Relaxed surfaces of GeZn2SiN4 (I-4)

Miller indices refer to the conventional cell with roughly a = 4.5 Å, c = 8.5 Å. A slab's termination, or an adsorbate's site, needn't be the most stable one. Unless it was free, the lattice is the bulk crystal's, which may come from another functional.

A (110) slab (4 Ge, 16 N, 4 Si and 8 Zn atoms), relaxed in r2SCAN with the first 16 atoms held:
32
Lattice="5.3135 0 0 -1.509 5.0947 0 0 0 25.3477" pbc="T T F"
N 0.912 3.07 10.149
Zn 2.657 0 10.255
Si -0.754 2.547 10.255
N 4.531 0.801 10.362
N 3.803 3.244 11.671
Ge 0 0 11.845
Zn 1.902 2.547 11.845
N 1.774 0.527 12.019
N 4.323 0.522 13.328
Si 2.657 0 13.435
Zn -0.754 2.547 13.435
N 1.12 3.349 13.541
N 1.901 0.697 14.85
Zn 0 0 15.024
Ge 1.902 2.547 15.024
N 3.676 3.074 15.198
N 4.324 0.601 6.892
Zn -0.582 2.424 7.18
N 1.113 3.376 7.195
Si 1.391 5.027 7.338
N 1.851 0.714 8.454
Ge 1.918 2.558 8.646
Zn 3.8 5.082 8.577
N 3.677 3.088 8.842
N 0.913 3.083 16.513
Si -0.752 2.569 16.638
Zn 1.164 5.086 16.68
N 4.498 0.818 16.759
N 3.799 3.278 18.02
Ge -1.252 5.051 17.995
Zn 2.056 2.438 18.093
N 1.815 0.592 18.457

A (110) slab (8 Ge, 32 N, 8 Si and 16 Zn atoms), relaxed in r2SCAN:
64
Lattice="6.3585 0 0 0 8.5148 0 0 0 26.6569" pbc="T T F"
N 1.362 7.512 7.146
N 4.301 3.333 7.201
Ge 6.048 8.289 7.171
Zn 3.158 8.266 7.261
Zn 4.798 5.077 7.763
N 6.155 1.286 8.275
Si 4.682 2.278 8.501
N 3.129 5.673 8.539
Si 1.539 6.402 8.485
N 0.192 5.359 8.609
N 3.34 1.118 8.665
Zn 1.564 2.044 8.712
N 4.852 3.225 9.971
N 1.665 7.446 9.956
Zn 6.325 0.008 10.15
Ge 6.353 4.339 10.119
Zn 3.171 4.407 10.12
Ge 3.18 8.512 10.188
N 1.497 3.231 10.317
N 4.67 7.505 10.387
N 2.991 1.165 11.629
N 6.179 5.414 11.632
Si 1.592 2.201 11.741
Zn 4.754 2.19 11.717
Zn 1.575 6.439 11.738
Si 4.77 6.449 11.743
N 0.173 1.171 11.817
N 3.344 5.439 11.866
N 1.692 3.218 13.157
N 4.885 7.458 13.181
Zn 3.191 0.058 13.333
Ge 6.358 0.065 13.322
Ge 3.18 4.322 13.335
Zn 6.347 4.315 13.324
N 4.653 3.201 13.476
N 1.487 7.475 13.5
N 6.194 1.181 14.791
N 3.006 5.428 14.84
Zn 1.605 2.182 14.919
Si 4.768 2.192 14.914
Zn 4.783 6.447 14.94
Si 1.587 6.458 14.915
N 3.358 1.156 15.025
N 0.188 5.422 15.028
N 4.868 3.248 16.27
N 1.683 7.488 16.34
Ge 3.185 0.082 16.537
Zn 0.008 0.15 16.536
Zn 3.213 4.265 16.507
Ge 6.357 4.255 16.469
N 1.514 3.189 16.701
N 4.686 7.483 16.685
Zn 1.615 6.301 17.945
N 2.987 1.102 18.048
N 6.197 5.376 17.992
N 0.051 1.415 18.118
Si 1.641 2.145 18.172
Si 4.856 6.535 18.156
N 3.383 5.544 18.382
Zn 4.74 0.82 18.894
Zn 0.021 4.009 19.396
N 1.817 3.254 19.511
Ge 3.49 4.032 19.486
N 5.237 7.59 19.456

A (102) slab (7 Ge, 28 N, 7 Si and 14 Zn atoms), relaxed in r2SCAN with the first 24 atoms held:
56
Lattice="4.4961 0 0 0 12.3839 0 0 0 23.4868" pbc="T T F"
N 1.172 4.422 10.061
Zn 0 2.759 10.228
Ge 0 5.855 10.228
N 0.926 7.466 10.225
Si 0 8.95 10.228
Zn 0 12.046 10.228
N 1.322 1.204 10.291
N 1.076 10.326 10.334
N 3.42 8.981 11.607
Si 2.248 1.126 11.774
Zn 2.248 4.222 11.774
N 3.57 5.764 11.837
Zn 2.248 7.318 11.774
Ge 2.248 10.414 11.774
N 3.174 12.026 11.771
N 3.324 2.501 11.88
N 1.172 1.157 13.153
Ge 0 2.59 13.319
N 0.926 4.201 13.317
Si 0 5.686 13.319
Zn 0 8.782 13.319
Zn 0 11.878 13.319
N 1.076 7.061 13.425
N 1.322 10.324 13.383
N 1.117 7.653 6.865
N 0.879 10.713 7.074
N 1.351 4.432 7.162
Zn 0.245 5.972 7.224
N 1.035 1.189 7.279
Zn 0.173 2.979 7.306
Ge 0.216 9.057 7.318
Si 0.188 12.168 7.467
N 3.347 12.224 8.505
Si 2.224 4.408 8.603
Zn 2.241 7.439 8.592
Ge 2.247 1.35 8.655
N 3.192 2.907 8.661
N 3.536 9.04 8.749
Zn 2.26 10.556 8.662
N 3.329 5.775 8.755
N 3.427 5.707 14.724
Zn 2.259 0.963 14.886
N 3.536 2.467 14.932
N 3.183 8.766 14.892
Si 2.244 10.207 14.89
Zn 2.263 4.103 14.98
Ge 2.224 7.127 14.95
N 3.277 11.638 14.981
Ge 0.181 11.743 16.13
Si 0.231 2.462 16.174
Zn 0.167 8.569 16.24
N 1.167 10.292 16.242
Zn 0.268 5.514 16.333
N 0.886 0.937 16.491
N 1.309 7.092 16.509
N 1.059 3.792 16.587

A (101) slab (3 Ge, 12 N, 3 Si and 6 Zn atoms), relaxed in r2SCAN with the first 8 atoms held:
24
Lattice="4.4961 0 0 -2.2481 4.8145 0 0 0 25.1758" pbc="T T F"
Zn 0 4.597 10.946
N 1.322 3.146 11.505
Zn 0 1.665 11.94
N 1.076 0.07 12.593
Si 2.248 3.548 12.934
N 3.174 2.141 13.408
Ge 2.248 0.616 13.928
N 1.172 4.02 14.23
Zn 2.298 1.675 7.236
N 3.642 0.409 7.415
Zn 0.153 3.865 8.088
N 1.048 2.18 8.603
Si -0.036 0.81 8.885
N -1.328 4.219 9.36
Ge 2.263 2.707 9.988
N 3.429 1.292 10.223
Zn 0.009 2.488 14.919
N 1.311 1.05 15.447
Zn 2.284 4.414 16.019
N -1.201 2.756 16.549
Si 2.218 1.404 16.966
N 3.113 0.001 17.344
Ge 0.199 3.203 17.654
N 1.179 1.878 18.204

A (112) slab (10 Ge, 40 N, 10 Si and 20 Zn atoms), relaxed in r2SCAN with the first 32 atoms held:
80
Lattice="6.3585 0 0 0 10.6269 0 0 0 26.6767" pbc="T T F"
Zn 0 1.902 11.263
Ge 3.179 1.902 11.263
Si 1.59 4.559 11.263
Zn 4.769 4.559 11.263
Zn 0 7.216 11.263
Ge 3.179 7.216 11.263
Si 1.59 9.872 11.263
Zn 4.769 9.872 11.263
N 1.696 0.912 11.786
N 3.005 3.676 11.79
N 1.696 6.225 11.786
N 3.005 8.99 11.79
N 0.174 3.803 11.96
N 0.174 9.117 11.96
N 4.663 1.12 12.065
N 4.663 6.434 12.065
Zn 1.59 1.148 13.811
Si 4.769 1.148 13.811
Ge 0 3.804 13.811
Zn 3.179 3.804 13.811
Zn 1.59 6.461 13.811
Si 4.769 6.461 13.811
Ge 0 9.118 13.811
Zn 3.179 9.118 13.811
N 6.184 0.265 14.337
N 4.875 2.814 14.333
N 6.184 5.578 14.337
N 4.875 8.127 14.333
N 3.353 0.392 14.508
N 3.353 5.705 14.508
N 1.483 3.022 14.612
N 1.483 8.336 14.612
N 4.818 6.3 7.467
Ge 0.153 10.435 8.181
Zn 3.257 5.358 8.57
Ge 6.162 5.423 8.551
Si 4.836 7.674 8.623
N 4.924 9.436 8.817
Zn 1.55 2.661 8.935
Zn 3.299 10.416 8.929
N 6.232 1.646 9.041
Zn 1.621 7.974 9.031
Si 4.849 2.569 9.059
N 4.863 4.217 9.242
N 3.349 1.803 9.329
N 1.485 4.566 9.344
N 6.319 7.093 9.35
N 3.347 7.195 9.435
N 1.514 9.863 9.505
Zn 4.741 8.419 16.347
Ge 3.162 0.422 16.413
Si 1.582 3.025 16.387
Zn 0.02 5.688 16.402
Ge 3.185 5.689 16.39
Si 1.613 8.406 16.379
Zn 0.025 0.41 16.452
Zn 4.739 3.035 16.462
N 2.999 2.18 16.839
N 1.696 10.041 16.842
N 1.695 4.708 16.873
N 2.998 7.469 16.914
N 0.148 2.313 17.042
N 0.203 7.61 17.032
N 4.686 4.955 17.124
N 4.669 10.259 17.147
Ge 6.112 7.842 18.798
Si 4.815 5.01 18.911
Zn 3.4 7.771 18.897
Ge 6.323 2.34 18.974
Zn 1.623 4.636 18.992
Si 4.735 10.363 18.955
N 4.849 1.374 19.401
N 6.205 4.134 19.363
N 4.946 6.668 19.392
N 6.178 9.489 19.418
Zn 1.579 10.363 19.354
Zn 3.245 2.432 19.512
N 3.367 4.374 19.53
N 3.302 9.558 19.466
N 1.516 1.632 19.588
